Relaxed point defects in CuSCa2AlO3 (P4/nmm)

Each is one defect in a periodic cell, named by the atoms that it adds and removes. Nearby atoms may have rearranged, and its site needn't be the most stable one. Unless it was free, the lattice is the bulk crystal's, which may come from another functional.

Al in place of one S atom (Al17Ca32Cu16O48S15, charge -1, atomic moments summing to 1.1 μB), loosely relaxed in r2SCAN:
128
Lattice="7.3698 7.3698 0 -7.3698 7.3698 0 0 0 15.0534" pbc="T T T"
Cu -4.609 4.613 -0.001
Cu -0.919 8.285 0.009
Cu 2.761 8.291 0.005
Al 0.921 0.92 1.543
S -2.761 4.607 1.493
S 0.92 4.621 1.48
S 4.605 4.605 1.491
S -2.754 8.289 1.485
S 0.922 8.291 1.501
S 4.598 8.291 1.482
S 0.921 11.963 1.478
Ca -0.933 2.779 2.925
Ca 2.776 2.779 2.925
Ca -4.593 6.432 2.926
Ca -0.925 6.446 2.886
Ca 2.769 6.445 2.885
Ca -0.924 10.137 2.885
Ca 2.767 10.137 2.885
Ca -0.933 13.804 2.924
O -0.924 4.618 4.409
O 2.767 4.616 4.409
O -2.755 6.446 4.411
O 4.598 6.445 4.41
O 0.922 6.453 4.371
O -0.918 8.291 4.375
O 2.761 8.292 4.374
O -2.754 10.137 4.409
O 0.921 10.129 4.371
O 4.598 10.137 4.41
O -0.924 11.966 4.409
O 2.767 11.964 4.409
O 0.921 2.803 4.469
O -4.568 8.292 4.469
O 6.411 8.29 4.469
O 0.922 13.779 4.47
Al 0.922 0.921 4.603
Al -2.763 4.606 4.747
Al 0.922 4.627 4.742
Al 4.607 4.606 4.746
Al -2.745 8.292 4.741
Al 0.922 8.291 4.703
Al 4.589 8.291 4.741
Al 0.922 11.956 4.742
Ca -0.889 2.735 6.26
Ca 2.732 2.733 6.261
Ca -0.915 6.449 6.284
Ca 2.761 6.449 6.284
Ca -4.638 6.48 6.26
Ca -0.919 10.134 6.284
Ca 2.764 10.133 6.284
Ca -0.888 13.849 6.26
O 0.921 0.925 6.472
O -2.764 4.61 6.532
O 4.606 4.608 6.532
O 0.922 4.669 6.531
O -2.7 8.289 6.53
O 0.923 8.295 6.496
O 4.544 8.289 6.53
O 0.923 11.908 6.532
O -0.903 2.748 8.538
O 2.747 2.748 8.538
O -4.623 6.465 8.538
O -0.906 6.465 8.543
O 2.75 6.466 8.543
O -0.904 10.116 8.543
O 2.75 10.116 8.543
O -0.903 13.833 8.538
Ca -2.762 4.605 8.786
Ca 0.921 4.61 8.785
Ca -6.447 8.291 8.755
Ca -2.763 8.292 8.785
Ca 0.923 8.291 8.766
Ca 4.604 8.291 8.785
Ca -2.762 11.975 8.786
Ca 0.921 11.973 8.785
Al -0.915 2.758 10.333
Al 2.758 2.758 10.334
Al -4.612 6.453 10.334
Al -0.917 6.451 10.331
Al 2.761 6.452 10.331
Al -0.917 10.129 10.331
Al 2.761 10.129 10.331
Al -0.915 13.823 10.334
O -0.921 4.608 10.637
O 2.763 4.608 10.636
O -2.762 6.449 10.635
O 4.605 6.448 10.636
O -2.761 10.132 10.636
O 4.605 10.131 10.637
O -0.92 11.972 10.637
O 2.763 11.972 10.635
O -0.92 0.921 10.667
O 0.921 2.763 10.668
O -6.448 6.448 10.669
O 0.922 6.45 10.666
O -4.606 8.291 10.668
O -0.921 8.29 10.667
O 2.764 8.29 10.668
O 0.922 10.131 10.666
Ca -2.764 4.606 12.146
Ca -2.763 11.975 12.147
Ca 0.922 0.921 12.197
Ca 0.921 4.606 12.157
Ca -2.764 8.29 12.158
Ca 0.921 8.29 12.166
Ca 4.608 8.29 12.158
Ca 0.921 11.975 12.158
S -0.951 2.797 13.488
S 2.79 2.793 13.486
S -4.577 6.416 13.488
S 2.759 6.448 13.536
S -0.918 6.45 13.533
S -0.919 10.128 13.537
S 2.76 10.131 13.533
S -0.947 13.786 13.489
Cu -0.874 0.924 15.033
Cu 0.919 2.709 15.017
Cu -2.758 2.759 15.026
Cu -0.915 4.6 15.05
Cu -6.445 6.507 15.013
Cu -2.77 6.456 15.026
Cu 0.918 6.455 15.039
Cu 4.615 6.454 15.027
Cu -4.652 8.29 15.034
Cu -2.778 10.122 15.026
Cu 0.923 10.129 15.042
Cu -0.918 11.984 15.049
Cu 2.755 4.589 15.052

Al in place of one S atom (Al17Ca32Cu16O48S15, charge -3), relaxed in r2SCAN:
128
Lattice="7.3698 7.3698 0 -7.3698 7.3698 0 0 0 15.0534" pbc="T T T"
Cu 0.888 2.705 0.124
Cu -6.443 6.491 0.14
Cu -4.616 8.299 0.203
Cu 6.441 8.258 0.238
S -2.763 4.607 1.469
S 4.606 4.604 1.472
S 0.923 4.728 1.522
S -2.638 8.294 1.509
S 0.922 8.293 1.518
S 4.477 8.289 1.511
S 0.924 11.854 1.52
Al -6.445 8.291 1.62
Ca -0.925 2.769 2.883
Ca 2.766 2.77 2.882
Ca -4.6 6.442 2.884
Ca 2.762 6.45 2.875
Ca -0.92 6.452 2.874
Ca -0.918 10.132 2.874
Ca 2.762 10.131 2.875
Ca -0.926 13.809 2.887
O -0.925 4.622 4.418
O 2.767 4.617 4.419
O -2.752 6.445 4.415
O 4.592 6.443 4.416
O 0.923 6.458 4.399
O -0.913 8.29 4.4
O 2.757 8.292 4.4
O -2.75 10.137 4.413
O 0.921 10.124 4.398
O 4.596 10.137 4.416
O -0.925 11.963 4.421
O 2.768 11.96 4.418
O 0.919 2.813 4.489
O -4.558 8.293 4.491
O 6.4 8.289 4.486
O 0.923 13.769 4.489
Al 0.921 0.921 4.551
Al -2.763 4.606 4.741
Al 0.921 4.628 4.738
Al 4.606 4.604 4.742
Al -2.744 8.292 4.738
Al 0.922 8.291 4.717
Al 4.587 8.29 4.738
Al 0.922 11.954 4.739
Ca -0.879 2.722 6.238
Ca 2.72 2.723 6.239
Ca -4.645 6.49 6.239
Ca 6.489 6.49 6.239
Ca -0.92 6.45 6.268
Ca 2.763 6.449 6.269
Ca -0.92 10.132 6.269
Ca 2.765 10.133 6.269
O 0.919 0.922 6.465
O -2.763 4.609 6.532
O 4.606 4.605 6.533
O 0.919 4.671 6.535
O -2.699 8.29 6.534
O 0.924 8.294 6.508
O 4.543 8.29 6.534
O 0.922 11.909 6.535
O -0.9 2.74 8.535
O -4.631 6.474 8.535
O -0.895 6.473 8.53
O 2.741 6.474 8.531
O -4.626 10.109 8.534
O -0.9 10.11 8.53
O 2.748 10.109 8.531
O -0.896 13.839 8.535
Ca 0.921 0.924 8.762
Ca -2.763 4.609 8.786
Ca 0.922 4.599 8.787
Ca 4.607 4.609 8.786
Ca -2.769 8.288 8.786
Ca 0.922 8.295 8.762
Ca 4.613 8.288 8.786
Ca 0.922 11.977 8.787
Al -0.912 2.756 10.341
Al 2.756 2.756 10.341
Al -4.613 6.456 10.341
Al -0.916 6.455 10.319
Al 2.76 6.454 10.32
Al 6.457 6.455 10.342
Al -0.915 10.127 10.32
Al 2.76 10.127 10.32
O -0.919 4.614 10.604
O 2.763 4.613 10.606
O 4.601 6.45 10.61
O -2.757 6.451 10.608
O -2.757 10.131 10.604
O 4.602 10.131 10.608
O -0.919 11.968 10.606
O 2.763 11.969 10.605
O -0.92 0.921 10.66
O 0.922 2.765 10.659
O 0.922 6.452 10.655
O -4.606 8.291 10.661
O -0.919 8.291 10.659
O 2.763 8.291 10.659
O 0.923 10.13 10.658
O 0.922 13.816 10.657
Ca -2.762 4.607 12.142
Ca -2.763 11.975 12.142
Ca 0.922 4.596 12.17
Ca -2.776 8.291 12.172
Ca 0.923 8.291 12.168
Ca 4.621 8.29 12.174
Ca 0.922 11.987 12.17
Ca -6.448 8.29 12.276
S -0.96 2.819 13.42
S 2.81 2.813 13.421
S -4.563 6.399 13.421
S -0.966 13.771 13.422
S 2.76 6.45 13.514
S -0.919 6.453 13.514
S -0.917 10.134 13.513
S 2.766 10.133 13.515
Cu -2.713 2.741 15.01
Cu 2.724 4.548 15.04
Cu -0.889 4.57 15.04
Cu -4.633 4.653 15.034
Cu -2.799 6.477 15.012
Cu 0.922 6.463 15.014
Cu 4.629 6.452 15.01
Cu -0.901 8.294 15.023
Cu 2.75 8.294 15.021
Cu -2.796 10.115 15.01
Cu 0.925 10.125 15.01
Cu -0.89 12.025 15.036

Al in place of one S atom (Al17Ca32Cu16O48S15, charge +2, atomic moments summing to 0.5 μB), loosely relaxed in r2SCAN:
128
Lattice="7.3698 7.3698 0 -7.3698 7.3698 0 0 0 15.0534" pbc="T T T"
Cu -0.942 4.627 0.013
Cu 2.788 4.63 0.016
Cu -2.74 6.437 -0.001
Cu 0.915 6.432 0.04
Cu -0.937 8.285 0.024
Cu 2.772 8.289 0.027
Cu 0.92 10.144 0.043
Cu -0.944 11.956 0.014
Cu 2.781 11.951 0.018
Al 0.92 0.918 1.293
S 0.923 4.49 1.455
S -2.764 4.604 1.52
S 4.608 4.609 1.523
S -2.893 8.292 1.469
S 0.918 8.289 1.486
S 4.736 8.291 1.472
S 0.92 12.089 1.457
Ca -0.932 6.443 2.915
Ca 2.775 6.443 2.916
Ca -0.932 10.141 2.916
Ca 2.775 10.14 2.915
Ca -0.97 2.816 2.974
Ca 2.814 2.816 2.974
Ca -4.556 6.398 2.974
Ca -0.969 13.768 2.974
O 0.922 2.774 4.388
O -0.924 4.617 4.417
O 2.767 4.617 4.417
O -2.757 6.447 4.418
O 0.921 6.446 4.359
O 4.602 6.447 4.418
O -4.6 8.292 4.387
O -0.928 8.292 4.359
O 2.772 8.292 4.359
O 6.444 8.292 4.388
O -2.757 10.137 4.421
O 0.922 10.138 4.356
O 4.601 10.137 4.421
O -0.924 11.967 4.417
O 2.767 11.966 4.417
O 0.922 13.81 4.392
Al 0.922 0.923 4.716
Al 0.922 4.615 4.745
Al -2.76 8.292 4.745
Al 0.922 8.292 4.704
Al 4.603 8.292 4.745
Al 0.922 11.969 4.746
Al -2.763 4.607 4.761
Al 4.607 4.608 4.762
Ca -0.91 2.757 6.312
Ca 2.753 2.758 6.313
Ca -4.611 6.456 6.313
Ca -0.919 6.455 6.305
Ca 2.763 6.454 6.305
Ca 6.455 6.457 6.313
Ca -0.914 10.128 6.305
Ca 2.759 10.129 6.305
O -2.763 4.606 6.538
O 0.921 4.623 6.526
O -6.446 8.291 6.509
O -2.756 8.293 6.526
O 0.923 8.291 6.493
O 4.598 8.293 6.526
O -2.763 11.976 6.538
O 0.922 11.963 6.527
O -0.914 2.758 8.557
O -4.613 6.458 8.558
O -0.916 6.453 8.555
O 2.759 6.456 8.555
O -4.612 10.126 8.558
O -0.916 10.129 8.555
O 2.76 10.126 8.555
O -0.913 13.824 8.557
Ca 0.921 0.924 8.776
Ca -2.764 4.608 8.793
Ca 0.922 4.608 8.788
Ca 4.606 4.608 8.793
Ca -2.761 8.291 8.787
Ca 0.921 8.293 8.772
Ca 4.606 8.29 8.787
Ca 0.923 11.973 8.788
Al -0.918 2.763 10.343
Al 2.762 2.763 10.343
Al -4.607 6.45 10.343
Al -0.919 6.452 10.34
Al 2.763 6.451 10.34
Al 6.451 6.451 10.342
Al -0.918 10.132 10.34
Al 2.762 10.132 10.339
O -0.921 0.922 10.681
O -2.763 2.765 10.671
O 0.922 2.765 10.681
O -4.605 4.605 10.671
O -0.922 4.608 10.671
O 2.765 4.607 10.672
O -6.448 6.449 10.68
O -2.763 6.448 10.672
O 4.607 6.448 10.672
O 0.922 6.452 10.675
O -4.605 8.292 10.681
O -0.918 8.292 10.677
O 2.762 8.291 10.676
O -2.763 10.135 10.672
O 0.922 10.131 10.675
O -0.921 11.976 10.671
Ca 0.922 0.922 12.13
Ca -2.763 4.606 12.142
Ca 0.921 4.626 12.136
Ca 4.607 4.606 12.141
Ca -2.744 8.291 12.134
Ca 4.588 8.292 12.133
Ca 0.922 11.957 12.135
Ca 0.922 8.291 12.16
S -0.934 2.78 13.545
S 2.775 2.78 13.548
S -4.597 6.429 13.546
S -0.932 13.803 13.543
S -0.925 6.443 13.569
S 2.764 6.446 13.572
S -0.922 10.136 13.571
S 2.763 10.136 13.571
Cu 0.919 2.778 14.915
Cu -4.582 8.288 14.909
Cu 6.42 8.289 14.909
Cu 0.917 13.798 14.915
Cu -2.734 10.149 15.05
Cu 4.574 10.138 15.049
Cu 4.58 6.439 15.05

Al in place of one S atom (Al17Ca32Cu16O48S15, charge -2, atomic moments summing to 0.6 μB), loosely relaxed in r2SCAN:
128
Lattice="7.3698 7.3698 0 -7.3698 7.3698 0 0 0 15.0534" pbc="T T T"
Cu 0.902 2.709 0.009
Cu -6.442 6.496 0.018
Cu -0.904 0.905 0.132
Cu -4.634 8.298 0.124
S -2.761 4.606 1.483
S 0.919 4.632 1.481
S 4.605 4.603 1.484
S -2.642 8.291 1.502
S 0.922 8.291 1.502
S 4.487 8.288 1.502
S 0.925 11.946 1.48
Al 0.92 0.92 1.573
Ca -0.944 2.754 2.902
Ca -0.915 6.446 2.881
Ca 2.758 6.444 2.881
Ca -4.582 6.458 2.902
Ca 6.428 6.458 2.901
Ca -4.583 10.125 2.902
Ca -0.914 10.137 2.881
Ca 2.759 10.136 2.882
O -4.601 4.602 4.409
O -0.925 4.611 4.409
O 2.768 4.609 4.41
O -2.747 6.446 4.412
O 4.59 6.445 4.411
O 0.922 6.451 4.38
O -0.91 8.291 4.392
O 2.754 8.292 4.392
O -2.745 10.137 4.411
O 0.922 10.132 4.38
O 4.591 10.137 4.413
O -0.925 11.973 4.41
O 0.921 2.803 4.475
O -4.555 8.292 4.488
O 6.399 8.29 4.486
O 0.923 13.779 4.476
Al 0.922 0.921 4.573
Al -2.763 4.607 4.746
Al 0.922 4.621 4.737
Al 4.607 4.606 4.746
Al -2.736 8.292 4.744
Al 0.922 8.291 4.711
Al 4.58 8.291 4.744
Al 0.922 11.962 4.737
Ca -0.882 2.726 6.25
Ca -4.64 6.489 6.25
Ca 2.725 2.724 6.25
Ca -0.919 6.446 6.278
Ca 2.764 6.447 6.278
Ca 6.485 6.487 6.25
Ca -0.918 10.137 6.277
Ca 2.765 10.136 6.278
O 0.919 0.921 6.467
O -2.763 4.609 6.534
O 4.606 4.606 6.534
O 0.921 4.671 6.53
O -2.691 8.292 6.536
O 0.924 8.294 6.503
O 4.538 8.29 6.536
O 0.924 11.911 6.53
O -0.897 2.743 8.537
O 2.742 2.743 8.538
O -4.63 6.47 8.537
O -0.896 6.467 8.538
O 2.741 6.466 8.538
O -0.897 10.116 8.538
O 2.745 10.116 8.539
O -0.895 13.837 8.538
Ca 0.923 0.923 8.757
Ca -2.762 4.606 8.787
Ca 0.921 4.603 8.785
Ca -2.764 8.291 8.787
Ca 0.923 8.292 8.765
Ca 4.607 8.29 8.787
Ca -2.762 11.977 8.787
Ca 0.922 11.979 8.785
Al -0.914 2.756 10.337
Al 2.757 2.756 10.338
Al -4.612 6.456 10.337
Al -0.915 6.452 10.326
Al 2.76 6.452 10.327
Al 6.456 6.456 10.338
Al -0.915 10.13 10.327
Al 2.759 10.13 10.328
O -0.919 4.609 10.626
O 2.762 4.608 10.626
O -2.759 6.449 10.621
O 4.603 6.448 10.622
O -2.759 10.133 10.619
O 4.603 10.132 10.621
O -0.919 11.973 10.627
O 2.763 11.973 10.626
O -0.921 0.921 10.666
O 0.921 2.762 10.672
O -6.448 6.449 10.671
O 0.922 6.448 10.664
O -4.605 8.291 10.668
O -0.919 8.291 10.664
O 2.764 8.291 10.665
O 0.922 10.134 10.665
Ca -2.763 4.606 12.146
Ca -2.764 11.974 12.147
Ca 0.921 4.597 12.166
Ca -6.449 8.289 12.239
Ca -2.771 8.292 12.165
Ca 0.922 8.291 12.164
Ca 4.614 8.29 12.166
Ca 0.922 11.985 12.167
S -0.968 2.792 13.465
S -4.562 6.424 13.466
S 2.757 6.445 13.522
S 6.403 6.42 13.467
S -0.92 6.451 13.518
S -0.918 10.134 13.52
S 2.763 10.133 13.52
S -4.563 10.159 13.465
Cu -4.599 4.628 15.034
Cu -0.921 4.59 15.033
Cu 2.75 4.573 15.039
Cu 0.914 6.446 15.032
Cu -2.781 6.477 15.022
Cu 4.616 6.46 15.022
Cu -0.897 8.294 15.021
Cu 2.742 8.289 15.021
Cu -2.784 10.109 15.021
Cu 0.925 10.135 15.033
Cu 4.624 10.104 15.022
Cu -0.917 11.998 15.036

Al in place of one Ca atom (Al17Ca31Cu16O48S16, charge +1), loosely relaxed in r2SCAN:
128
Lattice="7.3698 7.3698 0 -7.3698 7.3698 0 0 0 15.0534" pbc="T T T"
Cu -4.6 4.622 0.015
Cu -0.92 4.597 0.011
Cu 2.758 4.585 0.014
Cu -4.609 8.293 0.015
Cu -0.923 8.287 0.028
Cu 2.766 8.292 0.026
Cu 6.448 8.283 0.019
Cu 0.924 10.135 0.001
Cu -0.923 11.989 0.009
S 0.922 0.921 1.505
S -2.762 4.607 1.506
S 0.92 4.607 1.503
S 4.605 4.606 1.503
S -2.762 8.291 1.502
S 0.921 8.29 1.504
S 4.601 8.292 1.501
S 0.92 11.975 1.501
Ca -0.926 2.768 2.869
Ca 2.767 2.768 2.87
Ca -4.602 6.443 2.87
Ca -0.923 6.447 2.882
Ca 2.764 6.446 2.881
Ca 6.442 6.443 2.869
Ca -0.923 10.135 2.881
Ca 2.763 10.135 2.882
O -2.765 2.765 4.403
O 0.92 2.766 4.37
O -4.606 4.606 4.403
O -0.924 4.606 4.404
O 2.765 4.606 4.403
O -2.764 6.446 4.402
O 0.92 6.447 4.398
O 4.604 6.446 4.401
O -4.603 8.29 4.371
O -0.923 8.291 4.397
O 2.764 8.29 4.397
O 6.444 8.291 4.372
O -2.764 10.135 4.402
O 0.92 10.134 4.396
O -0.924 11.975 4.403
O 0.92 13.814 4.372
Al 0.921 0.921 4.656
Al -2.765 4.606 4.721
Al 0.92 4.603 4.707
Al 4.605 4.606 4.72
Al -2.767 8.291 4.707
Al 0.92 8.29 4.714
Al 4.608 8.29 4.707
Al 0.92 11.978 4.707
Ca -0.925 2.764 6.247
Ca 2.767 2.766 6.246
Ca -4.605 6.444 6.246
Ca 6.446 6.445 6.246
Ca -0.921 10.132 6.25
Ca 2.762 10.132 6.249
Ca 2.761 6.45 6.251
Ca -0.919 6.451 6.25
O -6.449 8.289 6.445
O -2.764 4.605 6.525
O 0.921 4.591 6.509
O 4.605 4.604 6.525
O -2.781 8.292 6.508
O 0.921 8.291 6.512
O 4.619 8.291 6.508
O 0.919 11.992 6.509
O -0.933 6.438 8.546
O 2.774 6.439 8.547
O -0.929 10.143 8.547
O 2.768 10.141 8.546
O -0.854 2.697 8.588
O 2.696 2.696 8.587
O -4.67 6.515 8.587
O 6.512 6.514 8.586
Ca -6.45 8.287 8.582
Ca -2.765 4.601 8.777
Ca 0.922 4.655 8.751
Ca -2.717 8.295 8.751
Ca 0.919 8.286 8.778
Ca 4.559 8.293 8.752
Ca 0.92 11.933 8.752
Ca -2.765 11.973 8.777
Al -0.915 6.454 10.345
Al 2.756 6.454 10.346
Al -0.915 10.126 10.346
Al 2.756 10.126 10.345
Al -0.945 2.784 10.373
Al 2.787 2.786 10.373
Al -4.585 6.426 10.372
Al 6.426 6.426 10.372
O -0.899 4.596 10.657
O 2.739 4.597 10.658
O 0.92 6.444 10.662
O -2.773 6.471 10.655
O 4.614 6.471 10.656
O -0.925 8.29 10.66
O 2.764 8.29 10.66
O -2.772 10.109 10.658
O 0.92 10.136 10.659
O 4.613 10.109 10.657
O -0.899 11.984 10.658
O 2.74 11.984 10.656
O -0.804 0.92 10.83
O 0.921 2.643 10.827
O -6.449 6.567 10.83
O -4.726 8.291 10.83
Al 0.92 0.92 11.464
Ca -2.764 4.605 12.206
Ca 0.919 4.606 12.236
Ca 4.605 4.604 12.208
Ca -2.761 8.29 12.236
Ca 0.92 8.291 12.177
Ca 4.602 8.29 12.235
Ca 0.921 11.973 12.236
S -0.916 2.752 13.539
S -0.923 6.447 13.539
S 2.762 6.447 13.544
S -4.61 6.459 13.538
S 6.453 6.458 13.537
S -4.614 10.121 13.535
S -0.921 10.133 13.543
S 2.763 10.134 13.542
Cu 0.92 2.747 15.026
Cu -2.756 2.775 15.029
Cu -2.767 6.445 15.032
Cu 0.916 6.447 15.049
Cu 4.612 6.44 15.032
Cu -6.448 6.464 15.027
Cu -2.774 10.138 15.03

Al in place of one Cu atom (Al17Ca32Cu15O48S16, charge +2), relaxed in r2SCAN:
128
Lattice="7.3698 7.3698 0 -7.3698 7.3698 0 0 0 15.0534" pbc="T T T"
Cu -0.923 4.607 0.019
Cu 2.762 8.292 0.022
Cu -0.924 11.976 0.018
Cu 2.767 4.632 0.055
Cu 2.761 11.945 0.056
S -6.374 8.291 1.405
S -2.839 8.293 1.404
S -2.761 4.61 1.517
S 0.918 4.604 1.515
S 0.889 8.29 1.491
S 4.638 8.291 1.488
S -2.759 11.974 1.518
S 0.916 11.979 1.516
Ca -0.937 2.781 2.915
Ca -0.905 6.43 2.916
Ca 2.763 6.457 2.905
Ca 2.764 10.125 2.905
Ca -0.905 10.15 2.916
Ca -0.937 13.801 2.916
Ca 2.764 2.807 2.956
Ca -4.607 6.404 2.955
O -0.912 0.921 4.354
O -2.762 2.763 4.39
O 0.921 2.762 4.378
O -0.921 4.605 4.398
O 2.764 4.613 4.405
O -6.449 6.449 4.379
O -2.764 6.449 4.377
O 0.919 6.447 4.39
O 4.609 6.447 4.388
O -4.606 8.29 4.369
O -0.931 8.29 4.355
O 2.764 8.29 4.384
O -2.764 10.132 4.379
O 0.919 10.133 4.389
O -0.921 11.975 4.398
O 2.763 11.968 4.404
Al -2.762 4.603 4.73
Al 0.919 4.608 4.73
Al 4.608 4.608 4.73
Al -6.447 8.291 4.729
Al -2.766 8.29 4.729
Al 0.918 8.29 4.718
Al 4.61 8.29 4.717
Al 0.919 11.973 4.73
Ca -0.922 2.762 6.283
Ca 2.762 2.772 6.292
Ca -4.604 6.438 6.293
Ca -0.92 6.448 6.283
Ca 2.767 6.448 6.28
Ca 6.444 6.448 6.283
Ca -0.916 10.132 6.283
Ca 2.762 10.133 6.28
O -2.76 4.611 6.514
O 0.917 4.6 6.514
O -6.445 8.289 6.509
O -2.768 8.292 6.509
O 0.913 8.289 6.506
O 4.615 8.291 6.505
O -2.76 11.967 6.515
O 0.918 11.983 6.514
O -0.915 2.765 8.538
O -0.927 6.445 8.539
O 2.764 6.436 8.548
O -4.606 6.452 8.545
O -4.607 10.127 8.544
O -0.926 10.136 8.538
O 2.764 10.144 8.547
O -0.915 13.814 8.538
Ca 0.911 0.921 8.761
Ca -2.762 4.604 8.77
Ca 0.92 4.606 8.771
Ca 4.607 4.608 8.771
Ca -2.754 8.289 8.761
Ca 0.923 8.292 8.774
Ca 4.605 8.289 8.773
Ca 0.92 11.972 8.77
Al -0.924 2.764 10.323
Al -0.918 6.446 10.323
Al 2.764 6.443 10.337
Al 6.445 6.445 10.322
Al -4.606 6.45 10.325
Al -4.607 10.13 10.324
Al -0.918 10.135 10.323
Al 2.764 10.137 10.336
O -0.912 8.29 10.649
O 6.439 8.29 10.648
O -2.763 2.766 10.663
O 0.922 2.762 10.675
O -4.606 4.616 10.697
O -0.921 4.605 10.656
O 2.763 4.594 10.698
O -6.448 6.448 10.673
O -2.764 6.448 10.675
O 0.921 6.445 10.663
O 4.606 6.444 10.663
O -4.606 8.29 10.686
O 2.764 8.29 10.668
O -2.764 10.132 10.673
O 0.922 10.136 10.664
O -0.921 11.975 10.656
Ca 0.876 0.919 12.096
Ca -2.747 4.59 12.136
Ca 0.904 4.62 12.137
Ca -2.718 8.29 12.096
Ca 0.931 8.29 12.148
Ca 4.596 8.29 12.148
Ca -2.747 11.99 12.136
Ca 0.904 11.96 12.136
S -0.921 2.767 13.535
S -0.924 6.444 13.534
S -0.922 10.138 13.535
S -0.922 13.812 13.531
S 2.763 6.419 13.559
S -4.608 6.523 13.645
S -4.607 10.059 13.642
S 2.763 10.162 13.557
Cu -2.767 2.767 15.031
Cu 0.846 2.84 15.038
Cu -2.691 6.371 15.037
Cu 4.607 6.446 15.033
Cu 0.918 6.452 15.031
Cu -0.898 8.292 15.02
Cu 6.426 8.284 15.019
Cu 0.924 10.131 15.034
Cu -2.693 10.214 15.036
Cu 0.843 13.741 15.035
Al -4.607 8.291 15.051
